Relaxed surfaces of Zr10MnSb5 (I422)

Miller indices refer to the conventional cell with roughly a = 11.2 Å, c = 5.6 Å. A slab's termination, or an adsorbate's site, needn't be the most stable one. Unless it was free, the lattice is the bulk crystal's, which may come from another functional.

A (101) slab (6 Mn, 30 Sb and 60 Zr atoms), relaxed in r2SCAN:
96
Lattice="11.1924 0 0 0 12.5051 0 0 0 29.9761" pbc="T T F"
Sb 5.568 5.13 7.478
Zr 10.722 4.442 7.705
Sb 3.675 1.054 7.975
Zr 0.798 1.542 8.028
Sb 9.46 7.267 7.997
Zr 6.628 7.794 8.067
Zr 9.072 0.309 8.617
Zr 3.242 6.449 8.668
Zr 7.977 4.874 9.186
Zr 2.374 11.229 9.273
Sb 7.41 10.345 9.544
Sb 1.823 4.004 9.642
Zr 4.751 3.39 9.719
Zr 10.343 9.721 9.825
Zr 5.445 12.401 9.845
Mn 0.044 12.422 9.943
Zr 0.001 6.188 9.977
Mn 5.565 6.268 10.017
Zr 10.308 2.833 10.245
Zr 4.748 9.062 10.224
Sb 7.398 2.205 10.379
Sb 1.848 8.519 10.439
Zr 8.051 7.677 10.827
Zr 2.46 1.369 10.857
Zr 3.151 6.091 11.628
Zr 8.771 12.344 11.592
Sb 9.376 5.27 12.099
Sb 3.779 11.487 12.075
Zr 6.466 4.648 12.235
Zr 0.87 10.896 12.3
Zr 5.598 1.212 12.45
Sb 0.019 1.205 12.504
Zr 0.021 7.504 12.495
Sb 5.619 7.475 12.512
Zr 0.872 4.071 12.727
Zr 6.468 10.311 12.673
Sb 3.786 3.469 12.886
Sb 9.376 9.749 12.904
Zr 8.758 2.644 13.38
Zr 3.167 8.895 13.413
Zr 2.453 1.112 14.169
Zr 8.06 7.371 14.155
Sb 7.427 0.222 14.527
Sb 1.821 6.484 14.58
Zr 4.728 5.933 14.847
Zr 10.334 12.197 14.873
Mn 0.005 2.489 14.991
Zr 5.601 2.473 14.975
Mn 5.601 8.739 14.985
Zr 0.005 8.755 15.002
Zr 10.324 5.295 15.13
Zr 4.738 11.536 15.104
Sb 7.418 4.745 15.397
Sb 1.831 11.006 15.45
Zr 2.464 3.857 15.821
Zr 8.049 10.116 15.808
Zr 8.763 2.333 16.564
Zr 3.162 8.584 16.597
Sb 3.78 1.479 17.073
Sb 9.382 7.759 17.091
Zr 6.468 7.157 17.25
Zr 0.872 0.917 17.304
Zr 5.617 3.724 17.482
Sb 0.023 3.753 17.465
Zr 0.002 10.016 17.528
Sb 5.615 10.024 17.473
Zr 6.466 0.332 17.677
Zr 0.87 6.58 17.742
Sb 3.779 5.958 17.878
Sb 9.375 12.246 17.902
Zr 8.747 5.137 18.349
Zr 3.174 11.389 18.385
Zr 2.455 3.552 19.15
Zr 8.056 9.859 19.12
Sb 7.444 2.709 19.538
Sb 1.802 9.023 19.598
Zr 4.712 8.395 19.732
Zr 10.344 2.166 19.753
Zr 5.597 5.04 19.999
Mn 11.161 4.961 19.96
Mn 5.64 11.311 20.034
Zr 11.041 11.333 20.132
Zr 4.747 1.507 20.152
Sb 7.419 7.224 20.335
Zr 10.347 7.837 20.258
Sb 1.814 0.883 20.433
Zr 7.97 12.504 20.704
Zr 2.38 6.354 20.791
Zr 8.838 4.779 21.309
Zr 3.477 10.92 21.36
Zr 1.032 3.434 21.91
Zr 6.394 9.686 21.949
Sb 3.864 3.962 21.98
Sb 9.271 10.174 22.002
Zr 5.128 6.785 22.272
Sb 11.164 6.098 22.499

A (112) slab (8 Mn, 40 Sb and 80 Zr atoms), relaxed in r2SCAN with the first 54 atoms held:
128
Lattice="15.8284 0 0 0 16.7824 0 0 0 25.8527" pbc="T T F"
Zr 3.957 7.44 10.868
Zr 11.871 7.44 10.868
Zr 3.957 15.831 10.868
Zr 11.871 15.831 10.868
Zr 10.248 2.183 11.2
Zr 10.248 10.575 11.2
Sb 3.957 1.946 11.326
Zr 13.495 2.21 11.275
Sb 3.957 10.337 11.326
Zr 13.495 10.601 11.275
Zr 6.804 1.03 11.607
Zr 6.804 9.421 11.607
Zr 1.111 1.056 11.681
Zr 1.111 9.448 11.681
Mn 0 3.707 12.184
Sb 7.914 3.707 12.184
Sb 9.29 7.903 12.184
Sb 14.452 7.903 12.184
Mn 0 12.099 12.184
Sb 7.914 12.099 12.184
Sb 9.29 16.294 12.184
Sb 14.452 16.294 12.184
Zr 1.111 6.358 12.686
Zr 1.111 14.75 12.686
Zr 6.804 6.385 12.761
Zr 6.804 14.776 12.761
Sb 3.957 5.469 13.041
Sb 3.957 13.86 13.041
Zr 13.495 5.205 13.092
Zr 13.495 13.596 13.092
Zr 10.248 5.231 13.167
Zr 10.248 13.622 13.167
Zr 3.957 8.366 13.499
Zr 11.871 8.366 13.499
Zr 3.957 16.758 13.499
Zr 11.871 16.758 13.499
Zr 2.333 3.11 13.83
Zr 2.333 11.501 13.83
Zr 5.581 3.137 13.905
Zr 5.581 11.528 13.905
Sb 11.871 2.873 13.956
Sb 11.871 11.264 13.956
Zr 14.718 1.957 14.237
Zr 14.718 10.348 14.237
Zr 9.025 1.983 14.311
Zr 9.025 10.374 14.311
Sb 1.376 0.439 14.814
Sb 6.538 0.439 14.814
Sb 0 4.634 14.814
Mn 7.914 4.634 14.814
Sb 1.376 8.83 14.814
Sb 6.538 8.83 14.814
Sb 0 13.025 14.814
Mn 7.914 13.025 14.814
Sb 4.042 3.691 7.824
Zr 7.004 4.431 7.835
Sb 4.042 12.082 7.824
Zr 7.004 12.823 7.835
Zr 10.093 3.4 8.2
Zr 3.915 6.56 8.221
Zr 10.093 11.791 8.2
Zr 3.915 14.951 8.221
Zr 11.391 6.416 8.275
Zr 11.391 14.807 8.275
Sb 11.864 1.024 8.656
Sb 11.864 9.415 8.656
Zr 2.467 1.253 8.798
Zr 5.651 1.371 8.79
Zr 2.467 9.644 8.798
Zr 5.651 9.762 8.79
Zr 9.02 0.216 9.149
Zr 9.02 8.607 9.149
Zr 14.601 0.091 9.243
Zr 14.601 8.483 9.243
Sb 15.786 2.778 9.373
Sb 15.786 11.17 9.373
Mn 7.943 2.745 9.511
Sb 1.312 7.004 9.528
Sb 6.531 6.985 9.506
Mn 7.943 11.136 9.511
Sb 1.312 15.395 9.528
Sb 6.531 15.376 9.506
Zr 9.023 5.509 10.139
Zr 9.023 13.9 10.139
Zr 14.653 5.46 10.216
Zr 14.653 13.851 10.216
Zr 2.302 4.314 10.414
Zr 2.302 12.705 10.414
Zr 5.569 4.311 10.505
Sb 11.836 4.561 10.519
Zr 5.569 12.702 10.505
Sb 11.836 12.952 10.519
Zr 9.055 7.317 15.419
Zr 14.718 7.327 15.371
Zr 9.055 15.709 15.419
Zr 14.718 15.718 15.371
Zr 5.612 6.116 15.669
Zr 2.392 6.167 15.731
Sb 11.883 6.394 15.665
Zr 5.612 14.507 15.669
Zr 2.392 14.558 15.731
Sb 11.883 14.785 15.665
Zr 3.837 0.822 16.318
Zr 11.946 1.014 16.28
Zr 3.837 9.213 16.318
Zr 11.946 9.406 16.28
Zr 10.195 4.022 16.381
Zr 10.195 12.413 16.381
Zr 13.549 4.05 16.479
Zr 13.549 12.441 16.479
Sb 4.001 3.732 16.572
Sb 4.001 12.123 16.572
Zr 6.907 2.822 16.719
Zr 6.907 11.213 16.719
Zr 1.187 2.848 16.794
Zr 1.187 11.239 16.794
Sb 9.333 1.35 17.321
Sb 9.333 9.741 17.321
Sb 7.879 5.495 17.438
Sb 7.879 13.886 17.438
Sb 14.516 1.448 17.506
Mn 0.082 5.545 17.487
Sb 14.516 9.839 17.506
Mn 0.082 13.937 17.487
Zr 1.103 8.105 17.712
Zr 1.103 16.497 17.712
Zr 13.719 7.031 18.043
Zr 13.719 15.422 18.043

A (111) slab (6 Mn, 30 Sb and 60 Zr atoms, net moment 0.2 μB), relaxed in r2SCAN with the first 42 atoms held:
96
Lattice="12.5051 0 0 2.4877 12.2552 0 0 0 29.892" pbc="T T F"
Zr 11.396 10.749 11.763
Sb 6.02 10.032 11.874
Zr 10.187 5.313 11.994
Zr 12.207 2.77 12.059
Sb 4.776 5.682 12.666
Sb 14.015 9.678 12.666
Zr 4.061 0.306 13.339
Zr 8.639 10.075 13.274
Sb 12.771 5.328 13.459
Zr 10.998 0.203 13.569
Zr 7.36 4.582 13.634
Mn 1.277 1.044 13.806
Zr 7.53 1.044 13.806
Zr 2.521 7.172 13.806
Sb 8.774 7.172 13.806
Zr 2.655 3.605 14.043
Zr 11.593 8.042 13.978
Sb 9.785 2.887 14.153
Zr 5.954 7.881 14.339
Zr 3.935 10.424 14.274
Sb 5.274 2.534 14.946
Sb 11.029 10.792 14.946
Zr 12.404 2.931 15.553
Zr 10.314 5.417 15.618
Sb 6.518 10.439 15.739
Zr 4.746 5.314 15.849
Zr 13.613 9.693 15.914
Sb 0.033 0.027 16.086
Zr 6.286 0.027 16.086
Zr 1.277 6.155 16.086
Mn 7.53 6.155 16.086
Zr 2.852 0.897 16.258
Zr 8.908 8.716 16.323
Sb 3.533 7.998 16.433
Zr 9.719 0.737 16.618
Zr 7.699 3.28 16.553
Sb 2.289 3.648 17.226
Sb 11.527 7.645 17.226
Zr 6.152 8.042 17.833
Zr 4.061 10.528 17.898
Sb 10.283 3.295 18.018
Zr 10.998 10.425 18.129
Zr 2.302 4.614 7.969
Sb 2.78 7.403 8.818
Zr 6.374 2.359 9.035
Sb 11.262 9.195 9.15
Zr 0.961 2.067 9.189
Zr 5.33 9.208 9.219
Mn 3.758 2.993 9.264
Zr 9.994 3.114 9.307
Zr 9.724 6.629 9.325
Sb 12.222 4.841 9.525
Zr 5.015 5.571 9.555
Zr 3.833 0.153 9.741
Zr 14.102 9.945 9.651
Zr 8.427 9.836 9.911
Sb 11.013 0.547 10.343
Sb 7.725 4.607 10.419
Zr 2.351 4.931 11.011
Zr 12.832 7.448 11.041
Sb 6.441 0.192 11.198
Zr 7.18 7.372 11.284
Zr 3.611 11.709 11.376
Zr 8.753 2.069 11.524
Zr 3.797 8.225 11.454
Mn 10.029 8.194 11.497
Sb 2.527 2.048 11.571
Zr 5.341 2.925 11.734
Zr 4.89 2.537 18.143
Sb 6.283 5.135 18.337
Zr 12.504 5.118 18.358
Mn 13.769 11.235 18.398
Zr 7.527 11.302 18.356
Zr 9.117 6.013 18.506
Zr 12.665 1.586 18.567
Sb 7.35 0.92 18.714
Zr 13.96 8.349 18.839
Zr 3.478 5.864 18.882
Sb 2.769 0.528 19.408
Sb 8.565 8.819 19.466
Zr 10.005 0.863 20.08
Zr 7.815 3.455 20.194
Zr 11.124 7.573 20.323
Zr 2.208 3.29 20.413
Sb 4.075 8.421 20.38
Mn 5.042 4.071 20.586
Zr 6.223 10.256 20.557
Zr 2.893 11.193 20.647
Zr 6.516 6.709 20.744
Sb 12.541 10.197 20.722
Zr 11.198 4.013 20.752
Zr 5.177 1.401 20.853
Sb 13.511 5.978 20.947
Sb 12.4 1.624 21.65
Sb 9.094 5.701 21.635
Zr 3.762 5.792 21.915

A (321) slab (8 Mn, 40 Sb and 80 Zr atoms), relaxed in r2SCAN with the first 50 atoms held:
128
Lattice="15.8021 0 0 3.9901 16.3011 0 0 0 26.1627" pbc="T T F"
Zr 14.204 0.525 11.082
Zr 11.491 7.628 11.092
Zr 16.199 8.675 11.082
Zr 13.486 15.779 11.092
Sb 3.682 1.866 11.51
Zr 16.541 3.296 11.54
Sb 5.677 10.017 11.51
Zr 18.536 11.447 11.54
Zr 14.628 5.879 11.6
Zr 8.354 8.136 11.571
Zr 16.623 14.03 11.6
Zr 10.349 16.287 11.571
Zr 3.99 4.774 11.746
Sb 11.891 4.774 11.746
Zr 5.985 12.925 11.746
Sb 13.886 12.925 11.746
Sb 8.236 2.304 11.923
Sb 10.231 10.454 11.923
Sb 11.583 0.53 12.925
Sb 13.578 8.681 12.925
Zr 2.021 6.21 13.102
Mn 9.922 6.21 13.102
Zr 4.016 14.361 13.102
Mn 11.917 14.361 13.102
Zr 13.516 2.807 13.238
Zr 7.241 5.064 13.209
Zr 15.511 10.958 13.238
Zr 9.236 13.215 13.209
Sb 0.335 0.967 13.338
Zr 5.217 7.729 13.347
Sb 2.33 9.118 13.338
Zr 7.212 15.879 13.347
Zr 5.559 2.35 13.804
Zr 10.266 3.397 13.794
Zr 7.554 10.5 13.804
Zr 12.261 11.547 13.794
Sb 15.547 4.739 14.222
Sb 17.542 12.889 14.222
Zr 8.696 0.601 14.312
Zr 2.421 2.858 14.284
Zr 12.604 6.169 14.252
Zr 10.691 8.751 14.312
Zr 4.416 11.008 14.284
Zr 14.599 14.319 14.252
Sb 7.954 7.646 14.458
Zr 15.855 7.646 14.458
Sb 9.949 15.797 14.458
Zr 17.85 15.797 14.458
Sb 4.298 5.176 14.635
Sb 6.293 13.326 14.635
Mn 2.138 0.332 7.62
Sb 5.284 3.002 7.554
Mn 4.133 8.483 7.62
Sb 7.279 11.152 7.554
Zr 9.999 0.494 7.902
Sb 10.256 3.411 7.888
Zr 11.994 8.644 7.902
Sb 12.251 11.561 7.888
Zr 17.289 7.382 7.994
Zr 19.285 15.533 7.994
Zr 12.996 2.171 8.137
Zr 14.991 10.321 8.137
Zr 4.368 5.763 8.497
Zr 6.363 13.913 8.497
Zr 15.37 4.769 8.623
Zr 17.365 12.92 8.623
Sb 15.88 1.924 8.805
Sb 9.557 7.259 8.787
Sb 17.875 10.074 8.805
Sb 11.552 15.409 8.787
Zr 4.699 0.398 8.897
Zr 12.19 5.347 8.925
Zr 6.694 8.548 8.897
Zr 14.185 13.497 8.925
Zr 7.893 2.003 8.968
Zr 2.76 3.096 9.027
Sb 14.299 7.538 9.049
Zr 9.888 10.153 8.968
Zr 4.755 11.247 9.027
Sb 16.294 15.688 9.049
Sb 1.751 5.744 10.254
Sb 3.746 13.895 10.254
Zr 5.97 3.319 10.411
Mn 13.855 3.328 10.378
Zr 7.965 11.469 10.411
Mn 15.85 11.478 10.378
Zr 11.169 2.177 10.508
Zr 3.575 8.095 10.515
Zr 13.164 10.328 10.508
Zr 5.57 16.245 10.515
Zr 9.129 4.901 10.563
Zr 11.124 13.051 10.563
Sb 6.238 6.279 10.719
Sb 8.233 14.429 10.719
Mn 3.967 0.912 15.76
Sb 7.546 3.482 15.758
Mn 5.962 9.063 15.76
Sb 9.541 11.633 15.758
Zr 11.94 0.889 15.856
Zr 9.663 5.679 15.875
Zr 3.334 7.935 15.9
Zr 13.935 9.04 15.856
Zr 11.658 13.83 15.875
Zr 5.329 16.086 15.9
Zr 15.101 2.415 15.997
Zr 17.096 10.566 15.997
Sb 12.272 3.779 16.089
Sb 14.267 11.93 16.089
Zr 1.628 5.236 16.38
Zr 6.323 6.339 16.422
Zr 3.623 13.386 16.38
Zr 8.318 14.49 16.422
Zr 14.331 5.888 16.748
Zr 16.326 14.039 16.748
Zr 6.789 0.761 16.882
Zr 4.69 3.286 16.877
Zr 8.784 8.911 16.882
Zr 6.685 11.436 16.877
Zr 9.798 2.395 16.985
Sb 11.613 7.613 16.988
Zr 11.793 10.546 16.985
Sb 13.608 15.763 16.988
Sb 1.91 2.432 17.304
Sb 3.905 10.583 17.304
Sb 16.434 7.927 17.355
Sb 18.429 16.078 17.355
Zr 3.978 0.561 18.257
Zr 5.973 8.712 18.257

A (301) slab (8 Mn, 40 Sb and 80 Zr atoms), relaxed in r2SCAN with the first 48 atoms held:
128
Lattice="11.1924 0 0 0 20.1308 0 0 0 27.1149" pbc="T T F"
Sb 3.771 4.492 11.444
Sb 1.825 7.892 11.377
Sb 9.367 14.557 11.444
Sb 7.421 17.957 11.377
Zr 4.732 7.585 11.906
Zr 10.328 17.651 11.906
Zr 8.757 0.645 12.107
Zr 3.161 10.711 12.107
Sb 0 2.318 12.186
Zr 5.596 2.318 12.186
Zr 0 12.383 12.186
Sb 5.596 12.383 12.186
Zr 8.757 3.991 12.265
Zr 3.161 14.056 12.265
Zr 10.328 7.116 12.466
Zr 4.732 17.181 12.466
Sb 3.771 0.144 12.928
Sb 9.367 10.21 12.928
Sb 7.421 6.81 12.995
Sb 1.825 16.875 12.995
Zr 6.461 9.838 13.413
Zr 0.865 19.903 13.413
Zr 2.435 3.029 13.702
Mn 0 4.636 13.737
Zr 5.596 4.636 13.737
Zr 8.031 13.095 13.702
Zr 0 14.701 13.737
Mn 5.596 14.701 13.737
Zr 2.435 6.243 13.771
Zr 8.031 16.308 13.771
Zr 0.865 9.5 14.06
Zr 6.461 19.565 14.06
Sb 7.421 2.462 14.478
Sb 3.771 9.128 14.545
Sb 1.825 12.528 14.478
Sb 9.367 19.193 14.545
Zr 10.328 2.156 15.007
Zr 4.732 12.221 15.007
Zr 8.757 5.281 15.209
Zr 3.161 15.347 15.209
Sb 0 6.954 15.287
Zr 5.596 6.954 15.287
Zr 0 17.019 15.287
Sb 5.596 17.019 15.287
Zr 8.757 8.627 15.366
Zr 3.161 18.692 15.366
Zr 4.732 1.687 15.567
Zr 10.328 11.752 15.567
Mn 5.69 5.344 7.483
Mn 0.094 15.41 7.483
Zr 10.817 5.185 7.553
Zr 5.221 15.25 7.553
Zr 8.089 3.979 7.67
Zr 8.231 7.026 7.718
Zr 2.493 14.045 7.67
Zr 2.635 17.092 7.718
Zr 0.958 0.446 8.189
Zr 6.554 10.512 8.189
Sb 1.801 3.391 8.272
Sb 9.411 9.908 8.306
Sb 7.397 13.456 8.272
Sb 3.815 19.973 8.306
Zr 4.749 2.906 8.864
Sb 5.531 7.791 8.855
Zr 10.345 12.971 8.864
Sb 11.127 17.857 8.855
Zr 0.023 7.622 9.031
Zr 5.619 17.688 9.031
Zr 3.12 6.057 9.065
Zr 8.716 16.123 9.065
Zr 3.19 9.544 9.275
Zr 8.786 19.609 9.275
Zr 10.319 2.566 9.441
Zr 4.723 12.632 9.441
Sb 7.442 2.201 9.929
Sb 1.846 12.266 9.929
Sb 9.356 5.614 9.96
Sb 3.76 15.679 9.96
Zr 6.407 5.241 10.284
Zr 0.811 15.306 10.284
Zr 2.459 1.63 10.639
Zr 7.98 8.427 10.59
Zr 0.005 10.045 10.62
Mn 5.577 10.051 10.635
Zr 8.055 11.695 10.639
Zr 2.384 18.492 10.59
Zr 5.602 20.111 10.62
Mn 11.174 20.117 10.635
Zr 0.879 4.891 10.937
Zr 6.475 14.957 10.937
Sb 3.76 4.78 15.976
Sb 9.356 14.845 15.976
Sb 1.841 1.407 16.076
Sb 7.437 11.472 16.076
Zr 0.878 4.393 16.473
Zr 6.474 14.458 16.473
Zr 2.44 7.671 16.778
Zr 5.658 9.328 16.823
Zr 8.036 17.737 16.778
Zr 0.062 19.393 16.823
Mn 11.158 9.261 16.864
Mn 5.562 19.327 16.864
Zr 7.966 0.928 16.983
Zr 2.369 10.994 16.983
Zr 6.367 4.054 17.146
Zr 0.771 14.119 17.146
Sb 9.372 3.638 17.622
Sb 7.403 7.043 17.641
Sb 3.776 13.703 17.622
Sb 1.807 17.109 17.641
Zr 10.281 6.686 17.991
Zr 4.685 16.751 17.991
Zr 8.735 9.84 18.175
Zr 3.139 19.905 18.175
Zr 3.158 3.166 18.294
Zr 8.754 13.232 18.294
Zr 0.141 1.71 18.389
Zr 4.549 6.462 18.44
Zr 5.737 11.775 18.389
Zr 10.146 16.527 18.44
Sb 5.541 1.515 18.584
Sb 11.137 11.581 18.584
Sb 1.689 5.77 19.128
Sb 3.864 9.393 19.067
Sb 7.285 15.836 19.128
Sb 9.46 19.459 19.067
Zr 1.021 8.782 19.222
Zr 6.617 18.847 19.222

A (111) slab (6 Mn, 30 Sb and 60 Zr atoms, net moment 0.9 μB), relaxed in r2SCAN with the first 32 atoms held:
96
Lattice="12.5051 0 0 2.4877 12.2552 0 0 0 28.07" pbc="T T F"
Zr 11.127 1.887 12.059
Zr 9.036 4.373 12.124
Sb 5.241 9.395 12.245
Zr 3.469 4.27 12.355
Zr 12.335 8.649 12.42
Mn 6.253 5.111 12.592
Zr 12.505 5.111 12.592
Zr 7.496 11.238 12.592
Sb 13.749 11.238 12.592
Zr 7.631 7.672 12.828
Zr 4.063 12.109 12.764
Sb 2.255 6.954 12.939
Zr 6.422 2.236 13.059
Zr 10.93 11.948 13.124
Sb 1.011 2.604 13.731
Sb 10.25 6.601 13.731
Zr 4.874 6.998 14.339
Zr 2.784 9.484 14.403
Sb 9.006 2.251 14.524
Zr 9.721 9.381 14.634
Zr 3.595 1.504 14.699
Sb 5.009 4.094 14.871
Zr 11.261 4.094 14.871
Zr 6.253 10.222 14.871
Mn 12.505 10.222 14.871
Zr 7.828 4.964 15.043
Zr 11.396 0.527 15.108
Sb 8.508 12.065 15.218
Zr 12.675 7.347 15.339
Zr 2.19 4.803 15.403
Sb 7.264 7.715 16.011
Sb 3.997 11.712 16.011
Sb 7.738 11.425 7.664
Sb 1.284 1.02 7.789
Zr 0.951 3.987 7.792
Zr 11.481 6.324 7.781
Mn 8.75 7.144 7.949
Zr 7.724 1.144 8.021
Zr 5.945 6.112 8.003
Zr 2.426 7.116 7.992
Zr 2.217 10.697 8.103
Sb 4.672 8.88 8.319
Zr 4.109 1.762 8.412
Zr 10.034 9.728 8.384
Zr 8.864 4.269 8.519
Zr 10.974 1.715 8.66
Sb 3.535 4.597 9.109
Sb 12.713 8.657 9.196
Zr 7.348 9.043 9.7
Zr 5.298 11.515 9.772
Sb 11.438 4.27 10.015
Zr 6.125 3.528 10.134
Zr 12.156 11.456 10.06
Zr 6.322 0.063 10.256
Zr 1.251 6.104 10.289
Mn 2.497 12.242 10.279
Sb 7.518 6.145 10.352
Zr 1.37 2.532 10.509
Zr 10.32 6.998 10.498
Sb 8.533 1.876 10.698
Zr 2.658 9.364 10.747
Zr 4.663 6.815 10.797
Sb 3.997 1.468 11.455
Sb 9.72 9.758 11.454
Zr 11.132 12.107 16.629
Zr 6.55 2.337 16.675
Zr 1.008 2.246 16.936
Sb 2.708 7.336 16.886
Zr 9.858 6.597 16.973
Zr 4.946 9.159 17.144
Sb 11.225 9.188 17.15
Mn 3.767 3.045 17.188
Zr 10.037 3.078 17.157
Zr 14.072 10.068 17.295
Zr 5.124 5.645 17.365
Sb 12.312 4.954 17.458
Zr 3.927 0.165 17.677
Zr 8.41 9.91 17.764
Sb 11.038 0.564 18.246
Sb 7.768 4.57 18.208
Zr 2.402 4.879 18.894
Zr 12.74 7.456 18.987
Sb 6.595 0.271 19.11
Zr 7.087 7.324 19.149
Zr 3.581 11.617 19.143
Zr 5.352 3 19.437
Zr 8.813 2.095 19.477
Mn 9.939 8.171 19.529
Zr 11.504 10.824 19.495
Sb 2.487 1.965 19.646
Zr 12.143 2.882 19.644
Zr 3.679 8.123 19.586
Zr 10.266 5.289 19.688
Sb 6.027 10.035 19.71
Sb 4.815 5.683 20.442
Sb 14.013 9.736 20.417

A (112) slab (8 Mn, 40 Sb and 80 Zr atoms, net moment 1.3 μB), relaxed in r2SCAN with the first 48 atoms held:
128
Lattice="15.8284 0 0 0 16.7824 0 0 0 26.4297" pbc="T T F"
Zr 9.025 5.431 11.541
Zr 9.025 13.823 11.541
Zr 14.718 5.458 11.616
Zr 14.718 13.849 11.616
Zr 5.581 4.278 11.948
Sb 11.871 4.542 11.897
Zr 5.581 12.669 11.948
Sb 11.871 12.933 11.897
Zr 2.333 4.304 12.022
Zr 2.333 12.696 12.022
Zr 3.957 7.44 12.354
Zr 11.871 7.44 12.354
Zr 3.957 15.831 12.354
Zr 11.871 15.831 12.354
Zr 10.248 2.183 12.686
Zr 10.248 10.575 12.686
Sb 3.957 1.946 12.811
Zr 13.495 2.21 12.761
Sb 3.957 10.337 12.811
Zr 13.495 10.601 12.761
Zr 6.804 1.03 13.092
Zr 6.804 9.421 13.092
Zr 1.111 1.056 13.167
Zr 1.111 9.448 13.167
Mn 0 3.707 13.669
Sb 7.914 3.707 13.669
Sb 9.29 7.903 13.669
Sb 14.452 7.903 13.669
Mn 0 12.099 13.669
Sb 7.914 12.099 13.669
Sb 9.29 16.294 13.669
Sb 14.452 16.294 13.669
Zr 1.111 6.358 14.172
Zr 6.804 6.385 14.246
Zr 1.111 14.75 14.172
Zr 6.804 14.776 14.246
Sb 3.957 5.469 14.527
Sb 3.957 13.86 14.527
Zr 13.495 5.205 14.578
Zr 13.495 13.596 14.578
Zr 10.248 5.231 14.653
Zr 10.248 13.622 14.653
Zr 3.957 8.366 14.984
Zr 11.871 8.366 14.984
Zr 3.957 16.758 14.984
Zr 11.871 16.758 14.984
Zr 2.333 3.11 15.316
Zr 2.333 11.501 15.316
Zr 13.692 0.397 7.809
Zr 13.732 8.756 7.814
Zr 1.084 7.675 8.194
Zr 1.014 16.052 8.21
Mn 0.063 1.862 8.387
Sb 14.485 5.95 8.392
Mn 0.07 10.253 8.392
Sb 14.362 14.376 8.431
Sb 9.28 6.036 8.504
Zr 1.18 4.569 9.07
Zr 1.124 12.975 9.067
Sb 3.992 3.65 9.217
Zr 6.853 4.574 9.247
Sb 3.995 12.072 9.24
Zr 6.968 12.835 9.284
Zr 13.534 3.333 9.424
Zr 13.533 11.734 9.423
Zr 3.762 14.981 9.542
Zr 10.159 3.392 9.558
Zr 11.892 6.388 9.569
Zr 3.802 6.556 9.555
Zr 10.114 11.722 9.627
Zr 11.698 14.73 9.616
Sb 11.831 0.974 10.121
Zr 2.417 1.219 10.129
Zr 2.425 9.623 10.134
Zr 5.641 1.351 10.222
Sb 11.877 9.373 10.162
Zr 5.664 9.741 10.233
Zr 14.68 0.095 10.499
Zr 9.051 8.469 10.498
Zr 14.721 8.477 10.498
Zr 9.018 0.193 10.619
Mn 7.904 2.74 10.938
Sb 6.509 15.357 10.945
Sb 0.035 2.759 11.049
Mn 7.917 11.09 10.967
Sb 1.385 6.986 11.127
Sb 6.501 6.988 11.061
Sb 0.032 11.15 11.051
Sb 1.369 15.385 11.139
Sb 11.852 11.24 15.332
Sb 11.861 2.852 15.432
Zr 5.572 3.112 15.359
Zr 5.566 11.493 15.357
Zr 14.68 1.962 15.643
Zr 14.664 10.357 15.633
Zr 9.045 1.973 15.744
Zr 9.059 10.342 15.752
Sb 6.583 0.421 16.205
Sb 6.579 8.815 16.245
Sb 1.359 0.463 16.345
Mn 7.905 4.627 16.274
Mn 7.917 13.043 16.281
Sb 1.342 8.85 16.352
Sb 15.802 4.628 16.466
Sb 15.799 13.017 16.463
Zr 14.658 7.332 16.591
Zr 14.694 15.749 16.621
Zr 9.088 7.259 16.779
Zr 2.433 6.173 17.04
Zr 2.441 14.573 17.035
Zr 9.12 15.736 16.955
Zr 5.593 6.142 17.112
Zr 5.626 14.559 17.136
Sb 11.949 14.74 17.11
Sb 11.932 6.361 17.152
Zr 4.037 0.898 17.62
Zr 12.008 0.859 17.631
Zr 4.013 9.3 17.621
Zr 11.474 9.376 17.597
Zr 10.217 12.464 17.661
Zr 10.164 4.109 17.785
Sb 3.998 3.757 17.961
Sb 4.011 12.17 17.954
Zr 6.926 2.834 18.141
Zr 6.871 11.258 18.061
Sb 9.447 1.417 18.763
Sb 7.875 5.54 18.877
Sb 7.934 13.857 18.916
